Relaxed structures from a DFT study of these cases:
- an O vacancy with 2 N in place of 2 O beside it near the interface of amorphous HfO2 on amorphous InGa3Zn2O8
- an O vacancy near the interface of amorphous HfO2 on amorphous InGa3Zn2O8

They can include metastable forms and reference structures, such as a clean host or a free molecule. Learned potentials proposed many of the starting structures, and made any amorphous part.

A periodic cell (Ga30Hf40In10N2O157Zn20, charge +4), relaxed in r2SCAN:
259
Lattice="11 0 0 0 11 0 0 0 25.96" pbc="T T T"
Ga 0.858 4.81 0.197
O 0.612 1.307 0.321
Ga 1.812 9.327 0.533
O 4.491 5.73 0.73
O 0.633 7.929 0.711
O 4.333 10.982 0.666
O 10.238 5.798 0.893
O 3.468 8.47 0.924
Zn 4.771 1.899 0.996
In 9.698 2.443 1.038
O 7.648 9.956 1.335
O 7.205 5.883 1.633
O 1.82 5.493 1.682
Zn 7.262 0.854 1.764
Zn 7.092 7.968 1.786
In 9.751 9.837 1.834
O 0.993 10.334 1.888
Zn 5.727 4.593 2.037
Ga 1.378 1.296 2.076
Ga 4.521 9.783 2.127
O 3.14 2.026 2.157
O 6.197 2.628 2.175
Ga 0.485 6.769 2.242
O 0.563 3.043 2.316
O 9.083 7.795 2.303
O 9.31 0.873 2.451
O 8.845 3.698 2.523
Ga 8.882 5.573 2.505
In 3.445 6.781 2.482
Zn 2.651 3.849 2.666
O 5.251 8.076 2.859
O 5.768 0.061 3.059
O 1.665 7.853 3.162
O 4.272 4.91 3.363
O 10.559 5.78 3.525
O 3.311 10.179 3.453
Zn 4.037 1.029 3.687
Zn 7.531 2.87 3.659
Ga 1.466 9.676 3.693
Ga 0.185 4.064 3.846
O 1.159 0.777 4.006
O 10.316 9.654 3.984
O 8.106 6.063 4.232
In 10.078 0.821 4.469
O 1.916 4.293 4.532
In 9.076 7.939 4.459
Ga 6.74 10.66 4.552
Ga 5.508 7.852 4.71
O 7.122 8.891 4.723
O 3.514 6.93 4.85
O 8.032 0.971 4.972
O 10.232 2.987 4.997
Ga 3.498 5.059 5.125
O 3.725 1.925 5.306
O 6.695 3.491 5.253
Ga 7.236 5.194 5.56
O 1.669 9.425 5.578
O 5.9 6.423 5.768
In 1.923 1.161 5.971
Ga 2.827 8.124 6.049
O 5.927 0.276 6.11
Zn 5.103 2.854 6.219
O 9.778 7.894 6.418
O 4.635 8.715 6.37
O 10.824 0.307 6.513
Zn 0.039 9.311 6.642
Ga 7.525 1.16 6.816
Ga 10.45 3.411 6.765
O 4.092 4.508 6.799
O 1.056 2.619 7.237
Ga 4.787 10.373 7.195
O 10.549 5.162 7.287
O 7.984 5.255 7.268
O 3.08 0.025 7.449
O 9.069 2.333 7.528
Zn 5.721 7.254 7.458
Ga 9.136 6.682 7.628
O 2.092 7.511 7.637
O 6.394 2.285 7.821
Zn 1.103 5.871 7.904
O 8.321 10.765 7.86
Ga 9.975 0.643 8.137
O 7.445 7.69 8.293
In 7.748 3.709 8.687
Ga 4.222 4.66 8.691
O 0.403 9.784 8.658
O 5.766 10.38 8.786
Zn 1.818 2.506 8.908
Ga 7.461 9.433 8.919
Ga 2.19 10.327 8.91
O 4.572 6.722 8.951
O 3.757 2.872 9.122
Zn 5.276 1.592 9.189
O 2.425 5.476 9.338
O 10.113 7.038 9.254
O 6.006 4.622 9.438
Ga 2.853 7.45 9.382
O 3.466 9.217 9.672
O 10.039 1.07 9.907
O 2.01 0.763 9.986
Ga 10.746 8.708 10.046
O 9.147 4.098 10.173
In 6.225 6.52 10.286
O 8.906 9.437 10.314
Ga 9.637 5.824 10.593
O 1.388 7.85 10.616
O 6.392 8.69 10.612
O 1.281 3.134 10.652
Ga 4.925 9.957 10.675
O 4.892 0.832 10.883
Ga 1.936 4.874 11.049
Ga 8.899 0.38 11.182
In 3.26 2.096 11.298
O 8.125 6.613 11.318
Zn 0.747 0.407 11.37
O 7.499 2.011 11.388
O 0.154 5.354 11.503
O 3.627 4.12 11.588
In 10.42 3.15 11.686
Ga 7.864 8.642 11.813
O 0.053 9.604 11.884
O 5.458 6.338 12.291
N 6.84 2.053 12.424
O 7.751 10.499 12.367
O 10.159 1.138 12.458
Ga 1.215 8.049 12.507
O 4.652 9.591 12.495
O 2.305 6.16 12.573
O 2.239 0.916 12.768
Ga 4.013 5.299 12.931
Zn 7.321 5.936 13.134
O 1.156 3.458 13.322
O 9.668 4.319 13.318
O 10.681 7.3 13.321
Zn 5.386 8.071 13.345
O 7.562 7.906 13.496
Zn 3.209 10.31 13.463
Zn 10.247 10.315 13.541
Hf 0.517 5.399 13.684
O 1.942 8.865 13.989
Hf 7.033 0.416 14.115
Hf 1.353 1.81 14.434
O 7.346 4.626 14.521
N 4.439 4.723 14.618
Zn 9.288 7.51 14.703
O 5.295 1.531 14.849
O 8.709 10.461 14.806
O 4.893 7.557 15.107
O 0.311 10.942 15.146
O 7.921 1.983 15.166
O 10.5 2.337 15.177
Hf 5.85 3.452 15.196
Hf 9.154 3.909 15.24
O 1.865 5.744 15.24
O 5.953 10.139 15.29
O 2.95 10.895 15.338
O 10.255 5.692 15.391
O 2.388 2.658 15.794
Hf 3.865 6.065 16.035
Hf 1.569 9.417 16.005
Hf 9.567 0.803 16.063
O 8.088 7.663 16.224
Hf 4.601 0.332 16.434
O 10.904 8.091 16.529
Hf 6.232 8.475 16.473
O 2.604 7.677 16.71
Hf 0.698 6.169 16.857
O 5.623 3.919 17.087
O 0.22 3.998 17.05
O 8.486 4.394 17.138
O 5.421 6.78 17.446
Hf 1.966 3.132 17.627
O 4.82 9.552 17.586
O 10.004 10.415 17.554
O 6.035 1.073 17.688
O 9.389 1.887 17.807
O 2.469 5.164 17.824
Hf 9.152 8.521 17.823
O 2.281 10.101 17.793
O 3.57 1.775 17.95
O 7.399 9.574 17.957
Hf 7.034 5.462 18.109
O 0.98 1.615 18.541
Hf 3.478 8.234 18.546
Hf 9.966 3.705 18.633
O 10.724 5.827 18.738
O 8.104 6.981 18.806
Hf 5.323 2.73 18.897
O 1.573 7.699 19.11
Hf 10.166 0.552 19.214
Hf 2.687 0.438 19.39
Hf 6.61 10.996 19.386
O 5.902 4.713 19.507
O 10.059 8.403 19.624
O 8.475 4.61 19.674
O 3.782 6.575 19.726
O 7.022 2.128 19.835
O 0.932 3.868 19.885
Hf 1.775 5.777 19.894
O 4.739 0.912 20.039
O 3.373 9.555 20.114
O 0.779 10.742 20.158
O 8.505 10.848 20.2
O 9.866 2.32 20.384
O 4.11 3.385 20.422
Hf 9.445 6.407 20.381
Hf 0.808 8.793 20.691
O 6.247 9.697 20.955
O 2.369 1.599 21.116
Hf 4.695 5.266 21.189
Hf 7.8 3.347 21.35
O 0.367 6.726 21.274
Hf 0.618 2.447 21.455
O 8.276 7.568 21.545
O 2.602 5.528 21.703
Hf 4.39 9.056 21.916
Hf 8.2 9.582 21.882
Hf 4.254 2.01 22.037
O 6.665 4.948 21.965
O 9.313 5.01 21.968
O 5.25 7.159 22.032
O 10.328 9.481 22.015
O 2.322 8.39 22.108
O 6.275 2.226 22.452
O 4.263 10.964 22.531
O 4.259 3.993 22.897
O 8.726 2.697 23.034
Hf 7.058 6.716 22.96
O 0.43 0.974 23.145
O 0.59 3.535 23.056
Hf 1.659 6.713 23.097
O 7.149 8.732 23.489
O 8.722 10.715 23.533
Hf 10.742 10.19 23.831
Hf 9.656 4.377 23.858
O 3.202 1.714 24.008
O 0.358 8.194 23.954
O 4.269 8.918 24.038
Hf 7.117 2.178 24.402
O 8.643 6.329 24.381
O 3.153 6.354 24.374
O 0.334 5.764 24.481
O 5.818 5.949 24.503
O 6.063 0.305 24.636
Hf 1.282 2.17 24.617
Hf 3.943 10.864 24.58
Hf 4.144 4.464 24.817
O 1.894 10.297 24.93
O 8.068 3.859 25.119
Hf 7.495 9.987 25.178
O 5.428 2.997 25.406
O 10.694 3.453 25.45
Hf 10.203 7.332 25.357
Hf 4.634 7.454 25.414
O 2.333 3.81 25.47
O 9.612 9.362 25.538
Zn 7.28 5.454 25.757
O 8.179 1.202 25.881
O 6.347 8.334 25.924

A periodic cell (Ga30Hf40In10N2O157Zn20, charge +2, net moment 2 μB), relaxed in r2SCAN:
259
Lattice="11 0 0 0 11 0 0 0 25.96" pbc="T T T"
O 6.346 8.345 0.015
Ga 0.885 4.739 0.243
O 0.641 1.281 0.363
Ga 1.834 9.304 0.567
O 4.314 10.976 0.657
O 4.546 5.695 0.772
O 0.45 8.098 0.9
O 3.483 8.428 0.9
Zn 4.778 1.879 0.986
O 10.307 5.784 0.968
In 9.72 2.432 1.075
O 7.671 9.943 1.281
Zn 7.266 0.848 1.71
O 1.879 5.516 1.664
O 7.209 5.858 1.684
Zn 7.096 7.924 1.758
In 9.867 9.767 1.77
O 1.138 10.375 1.934
Ga 1.441 1.323 2.089
Zn 5.72 4.581 2.079
Ga 4.532 9.793 2.102
O 3.19 2.06 2.174
O 6.225 2.639 2.161
O 0.603 3.092 2.293
Ga 0.574 6.766 2.282
O 8.961 7.803 2.317
O 9.324 0.805 2.392
O 8.879 3.721 2.544
In 3.521 6.789 2.468
Ga 8.905 5.612 2.554
Zn 2.713 3.869 2.723
O 5.286 8.113 2.851
O 5.822 0.094 2.955
O 1.773 7.871 3.147
O 4.291 4.965 3.423
O 3.409 10.207 3.511
O 10.591 5.847 3.554
Zn 4.09 1.063 3.732
Zn 7.531 2.919 3.676
Ga 1.55 9.691 3.714
Ga 0.195 4.109 3.821
O 10.33 9.653 3.907
O 1.17 0.842 3.994
O 8.159 6.095 4.288
In 10.074 0.832 4.419
O 1.91 4.375 4.519
In 9.041 8.012 4.484
Ga 6.747 10.734 4.5
Ga 5.452 7.958 4.733
O 7.1 8.977 4.721
O 7.999 1.113 4.829
O 3.536 7.026 4.894
O 10.262 3.052 4.979
O 3.675 2.129 5.226
O 6.658 3.615 5.223
Ga 3.455 5.171 5.169
Ga 7.233 5.293 5.627
O 1.643 9.418 5.57
O 5.93 6.562 5.797
O 5.819 0.449 5.925
In 1.862 1.405 5.931
Ga 2.81 8.165 6.138
Zn 5.008 3.059 6.227
O 10.806 0.4 6.414
O 9.745 8.025 6.423
O 4.601 8.867 6.357
Ga 7.407 1.415 6.656
Ga 10.384 3.618 6.735
Zn 0.06 9.39 6.696
O 3.996 4.672 6.86
Ga 4.685 10.584 7.081
O 0.96 2.772 7.229
O 7.946 5.399 7.344
O 2.982 0.24 7.378
O 8.949 2.553 7.367
O 10.537 5.328 7.36
Zn 5.724 7.437 7.465
O 8.222 10.965 7.596
O 6.269 2.482 7.676
Ga 9.109 6.839 7.666
O 2.054 7.59 7.704
Ga 9.857 0.851 7.933
Zn 1.031 5.985 8.215
O 7.435 7.949 8.293
O 0.398 9.939 8.625
O 5.681 10.711 8.629
Zn 1.888 2.844 8.821
In 7.647 3.756 8.761
Ga 4.18 4.88 8.798
Ga 7.327 9.765 8.8
O 4.566 6.922 8.925
Ga 2.122 10.621 8.925
Zn 5.262 1.702 9.119
O 3.793 3.042 9.129
O 10.184 7.288 9.225
Ga 2.869 7.626 9.446
O 5.95 4.823 9.499
O 3.426 9.461 9.544
O 9.938 1.365 9.623
O 2.429 5.666 9.574
O 1.828 1.048 9.963
Ga 10.903 8.897 10.061
In 6.32 6.765 10.227
O 8.595 10.055 10.235
O 8.776 4.654 10.287
O 7.441 2.294 10.452
O 6.244 8.978 10.504
O 1.249 3.435 10.559
Ga 9.635 6.212 10.666
O 1.485 8.063 10.683
Ga 4.732 10.052 10.761
Ga 8.633 0.876 10.914
O 4.72 0.952 10.86
Zn 0.204 1.911 10.971
O 8.179 7.18 11.229
In 3.043 2.211 11.279
Ga 1.827 5.021 11.409
Ga 7.836 8.984 11.57
O 3.52 4.184 11.72
O 0.029 5.729 11.672
Zn 5.995 1.92 11.934
O 10.623 9.275 11.876
In 8.058 3.828 12.053
O 5.351 6.58 12.056
O 7.252 0.435 12.301
O 9.926 1.267 12.256
O 4.38 9.602 12.497
Ga 4.913 4.911 12.646
Ga 0.928 7.951 12.571
O 2.083 6.386 12.839
O 2.315 1.048 12.895
N 6.2 3.524 12.976
O 1.107 3.704 13.233
Zn 5.516 8.175 13.191
Zn 10.43 10.659 13.221
O 7.362 8.927 13.314
O 9.254 4.361 13.607
Zn 3.02 10.325 13.599
O 10.476 7.348 13.696
Hf 0.056 5.387 13.825
O 1.905 8.646 14.095
Hf 7.142 0.231 14.269
Hf 1.326 2.098 14.306
Zn 8.885 8.133 14.364
N 4.259 5.071 14.486
Hf 3.06 6.853 14.682
O 8.944 10.346 14.685
O 0.484 0.028 14.942
O 5.359 1.503 14.914
O 4.929 7.655 14.96
O 10.52 2.404 15.187
Hf 5.535 3.542 15.156
O 8.057 1.758 15.286
O 1.599 5.568 15.253
O 5.992 10.102 15.419
O 3.024 10.513 15.548
Hf 8.963 3.8 15.624
O 7.092 4.689 15.616
O 2.593 2.627 15.685
O 10.144 5.412 15.725
Hf 9.763 0.726 15.976
O 8.026 7.69 16.034
Hf 1.335 9.4 16.216
Hf 4.623 0.302 16.424
Hf 6.182 8.384 16.499
O 2.593 7.6 16.584
O 10.944 7.808 16.693
Hf 0.714 5.927 17.023
O 0.286 3.714 17.215
O 5.328 3.679 17.181
O 10.348 10.167 17.31
Hf 2.097 2.96 17.567
O 8.521 4.035 17.614
O 5.468 6.866 17.623
O 6.118 0.942 17.704
Hf 9.17 8.22 17.726
O 4.85 9.52 17.734
O 9.532 1.593 17.814
Hf 6.84 5.267 17.796
O 3.615 1.527 17.934
O 7.509 9.409 17.931
O 2.171 9.83 17.947
O 2.364 4.91 18.039
Hf 3.59 7.92 18.42
O 1.12 1.417 18.543
O 8.252 6.592 18.611
Hf 10.099 3.41 18.836
Hf 5.378 2.537 18.887
O 10.788 5.57 18.893
Hf 10.275 0.209 19.117
O 1.666 7.405 19.091
Hf 6.624 10.769 19.293
Hf 2.756 0.217 19.394
O 6.259 4.431 19.509
O 10.136 8.266 19.54
O 3.864 6.319 19.737
O 7.058 1.856 19.873
Hf 1.8 5.512 19.962
O 4.74 0.751 20.052
O 0.924 3.649 20.147
O 3.406 9.259 20.095
O 8.549 10.601 20.077
O 8.96 4.319 20.262
O 0.851 10.571 20.251
O 10.005 1.858 20.361
O 4.2 3.287 20.42
Hf 9.472 6.31 20.411
Hf 0.933 8.589 20.599
O 6.248 9.613 20.971
O 2.42 1.409 21.121
Hf 4.732 5.182 21.211
Hf 7.598 3.194 21.265
O 0.394 6.598 21.316
O 8.093 7.539 21.298
Hf 0.622 2.129 21.483
O 2.667 5.439 21.795
Hf 8.217 9.482 21.795
Hf 4.446 8.912 21.875
Hf 4.233 1.868 22.01
O 6.63 4.805 22.025
O 5.32 7.049 22.044
O 10.338 9.269 21.995
O 2.328 8.286 22.153
O 6.227 2.056 22.508
O 9.126 5.577 22.459
O 4.26 10.834 22.534
O 8.7 2.708 22.908
O 4.252 3.857 22.916
Hf 7.262 6.571 22.939
O 0.491 3.366 23.061
Hf 1.661 6.634 23.115
O 0.473 0.826 23.218
O 7.228 8.617 23.469
O 8.738 10.661 23.465
Hf 9.702 4.249 23.822
Hf 10.741 10.043 23.775
O 3.192 1.614 24.011
O 0.42 8.106 24.044
O 4.317 8.822 24.037
Hf 7.101 2.127 24.375
O 3.148 6.274 24.439
O 0.329 5.684 24.527
O 5.83 5.874 24.501
O 6.096 0.233 24.65
Hf 1.292 2.101 24.642
Hf 3.942 10.763 24.559
O 8.497 6.536 24.727
Hf 4.162 4.397 24.783
O 1.928 10.216 24.948
O 8.086 3.826 25.064
Hf 7.535 9.894 25.065
O 5.457 2.936 25.396
Hf 10.216 7.249 25.41
Hf 4.669 7.364 25.373
O 10.698 3.417 25.5
O 2.352 3.739 25.479
O 9.618 9.352 25.508
Zn 7.273 5.386 25.801
O 8.179 1.195 25.908

A periodic cell (Ga30Hf40In10N2O157Zn20), relaxed in r2SCAN:
259
Lattice="11 0 0 0 11 0 0 0 25.96" pbc="T T T"
Ga 0.883 4.749 0.223
O 0.671 1.294 0.362
Ga 1.824 9.323 0.561
O 4.297 10.979 0.666
O 4.524 5.698 0.772
O 10.314 5.779 0.945
O 0.467 8.093 0.88
O 3.464 8.436 0.913
Zn 4.81 1.868 1.004
In 9.732 2.45 1.074
O 7.731 9.93 1.281
Zn 7.322 0.82 1.698
O 1.865 5.518 1.663
O 7.195 5.851 1.694
Zn 7.088 7.964 1.769
In 9.829 9.775 1.775
O 1.118 10.376 1.937
Ga 1.446 1.317 2.091
Zn 5.713 4.585 2.071
Ga 4.524 9.791 2.108
O 3.195 2.058 2.179
O 6.223 2.652 2.173
O 0.617 3.09 2.29
Ga 0.544 6.773 2.271
O 9.016 7.754 2.337
O 9.372 0.844 2.406
In 3.499 6.79 2.468
O 8.91 3.741 2.561
Ga 8.889 5.638 2.555
Zn 2.697 3.869 2.711
O 5.263 8.107 2.867
O 5.802 0.083 2.958
O 1.747 7.862 3.16
O 4.272 4.963 3.424
O 3.388 10.203 3.511
O 10.592 5.837 3.555
Zn 4.093 1.059 3.727
Zn 7.535 2.924 3.652
Ga 1.535 9.684 3.714
Ga 0.174 4.101 3.804
O 10.328 9.666 3.922
O 1.179 0.845 4.003
O 8.165 6.09 4.311
In 10.081 0.837 4.419
O 1.894 4.346 4.528
In 9.053 8.007 4.477
Ga 6.747 10.724 4.483
Ga 5.454 7.944 4.736
O 7.102 8.966 4.723
O 8 1.101 4.827
O 3.523 7.013 4.902
O 10.265 3.043 4.985
O 3.692 2.119 5.233
O 6.675 3.601 5.229
Ga 3.434 5.157 5.164
Ga 7.235 5.284 5.635
O 1.64 9.411 5.575
O 5.925 6.549 5.805
O 5.827 0.431 5.924
In 1.87 1.417 5.927
Ga 2.805 8.157 6.14
Zn 5.014 3.067 6.226
O 10.812 0.401 6.424
O 9.752 8.021 6.421
O 4.599 8.854 6.361
Ga 7.405 1.411 6.64
Ga 10.391 3.619 6.731
Zn 0.057 9.394 6.695
O 3.99 4.669 6.858
Ga 4.687 10.574 7.073
O 0.965 2.773 7.232
O 2.984 0.233 7.371
O 8.956 2.554 7.369
O 10.541 5.327 7.355
O 7.951 5.394 7.354
Zn 5.729 7.424 7.474
O 8.221 10.968 7.598
O 6.278 2.478 7.669
Ga 9.107 6.843 7.666
O 2.058 7.579 7.709
Ga 9.851 0.859 7.93
Zn 1.036 5.969 8.217
O 7.448 7.952 8.271
O 0.413 9.914 8.631
O 5.682 10.701 8.624
Zn 1.89 2.834 8.827
In 7.655 3.747 8.767
Ga 4.17 4.861 8.806
Ga 7.332 9.758 8.797
O 4.568 6.911 8.931
Ga 2.13 10.609 8.917
Zn 5.274 1.693 9.109
O 3.798 3.018 9.096
O 10.193 7.277 9.228
Ga 2.873 7.607 9.45
O 5.953 4.812 9.483
O 3.433 9.447 9.534
O 9.951 1.342 9.627
O 2.426 5.647 9.566
O 1.845 1.034 9.96
Ga 10.928 8.876 10.071
O 8.592 10.045 10.238
O 8.804 4.632 10.29
In 6.297 6.739 10.256
O 7.452 2.28 10.432
O 6.246 8.961 10.485
O 1.246 3.416 10.559
Ga 9.646 6.201 10.668
O 1.507 8.046 10.697
Ga 4.741 10.046 10.748
O 4.733 0.948 10.849
Ga 8.637 0.866 10.918
Zn 0.224 1.875 10.972
O 8.176 7.161 11.211
In 3.06 2.203 11.284
Ga 1.829 4.982 11.449
O 3.556 4.185 11.64
Ga 7.827 8.968 11.566
O 0.037 5.731 11.685
Zn 6.008 1.931 11.916
O 10.639 9.259 11.877
In 8.083 3.833 12.071
O 5.322 6.573 12.068
O 7.26 0.435 12.297
O 9.939 1.253 12.257
O 4.394 9.607 12.479
Ga 0.955 7.938 12.597
Ga 4.883 4.897 12.698
O 2.311 1.028 12.879
O 2.103 6.365 12.855
N 6.227 3.526 12.953
O 1.121 3.716 13.214
Zn 5.502 8.166 13.207
Zn 10.42 10.634 13.228
O 7.359 8.893 13.303
O 9.269 4.347 13.639
Zn 3.024 10.291 13.593
O 10.47 7.344 13.698
Hf 0.047 5.39 13.852
O 1.91 8.641 14.097
Hf 7.13 0.311 14.279
Hf 1.31 2.089 14.279
Zn 8.871 8.13 14.36
N 4.269 4.993 14.489
Hf 3.149 6.678 14.685
O 8.925 10.377 14.667
O 0.484 0.007 14.941
O 5.344 1.539 14.885
O 4.891 7.779 14.986
Hf 5.551 3.63 15.136
O 10.524 2.397 15.179
O 8.064 1.787 15.311
O 1.56 5.542 15.276
O 6.035 10.172 15.452
O 3.054 10.498 15.54
O 2.525 2.541 15.709
Hf 8.983 3.814 15.691
O 7.149 4.747 15.659
O 10.123 5.451 15.751
Hf 9.768 0.719 15.977
O 8.013 7.726 16.032
Hf 1.38 9.356 16.167
Hf 4.619 0.367 16.394
Hf 6.155 8.42 16.487
O 2.598 7.538 16.588
O 10.944 7.828 16.691
Hf 0.719 5.958 17.04
O 0.241 3.718 17.217
O 5.343 3.709 17.187
O 10.298 10.168 17.319
Hf 2.052 2.945 17.569
O 5.461 6.892 17.629
O 6.108 0.965 17.698
O 8.504 4.033 17.67
Hf 9.155 8.236 17.72
O 4.843 9.546 17.747
O 9.533 1.603 17.814
Hf 6.828 5.287 17.792
O 3.607 1.549 17.939
O 7.502 9.422 17.944
O 2.169 9.809 17.926
O 2.349 4.891 18.042
Hf 3.589 7.922 18.405
O 1.109 1.397 18.543
O 8.251 6.602 18.615
Hf 5.371 2.558 18.879
Hf 10.085 3.418 18.862
O 10.78 5.566 18.907
Hf 10.255 0.205 19.116
O 1.656 7.395 19.08
Hf 6.604 10.775 19.282
Hf 2.76 0.203 19.375
O 6.251 4.449 19.525
O 10.131 8.27 19.535
O 3.855 6.318 19.731
O 7.048 1.874 19.865
O 4.737 0.751 20.043
Hf 1.797 5.506 19.961
O 0.933 3.633 20.138
O 3.388 9.259 20.095
O 8.53 10.617 20.083
O 0.844 10.57 20.243
O 8.97 4.33 20.31
O 10.005 1.856 20.362
O 4.2 3.288 20.426
Hf 9.462 6.327 20.42
Hf 0.929 8.588 20.588
O 6.23 9.611 20.954
O 2.432 1.388 21.113
Hf 4.734 5.188 21.209
Hf 7.573 3.201 21.269
O 0.389 6.599 21.312
O 8.078 7.547 21.302
Hf 0.634 2.104 21.471
O 2.663 5.437 21.789
Hf 8.192 9.493 21.802
Hf 4.438 8.916 21.878
Hf 4.243 1.869 22.01
O 6.628 4.82 22.034
O 5.305 7.054 22.042
O 10.323 9.269 21.981
O 2.321 8.287 22.14
O 6.232 2.054 22.511
O 9.124 5.621 22.503
O 4.286 10.839 22.54
O 8.71 2.699 22.884
O 4.255 3.859 22.916
O 0.516 3.356 23.036
Hf 7.25 6.594 22.964
Hf 1.661 6.636 23.11
O 0.473 0.824 23.211
O 7.178 8.643 23.45
O 8.731 10.651 23.469
Hf 9.722 4.228 23.785
Hf 10.727 10.043 23.761
O 3.204 1.614 24.003
O 0.426 8.112 24.028
O 4.274 8.823 24.03
Hf 7.122 2.151 24.394
O 3.132 6.263 24.43
O 0.316 5.684 24.503
O 5.812 5.881 24.502
Hf 1.306 2.095 24.636
Hf 3.961 10.765 24.566
O 6.113 0.241 24.691
Hf 4.169 4.405 24.784
O 8.451 6.661 24.762
O 1.935 10.237 24.947
O 8.072 3.906 24.986
Hf 7.529 9.87 25.109
O 5.463 2.946 25.407
Hf 10.219 7.262 25.4
Hf 4.655 7.378 25.384
O 10.7 3.417 25.478
O 2.351 3.742 25.471
O 9.64 9.359 25.491
Zn 7.281 5.437 25.806
O 8.229 1.288 25.886
O 6.286 8.354 25.955
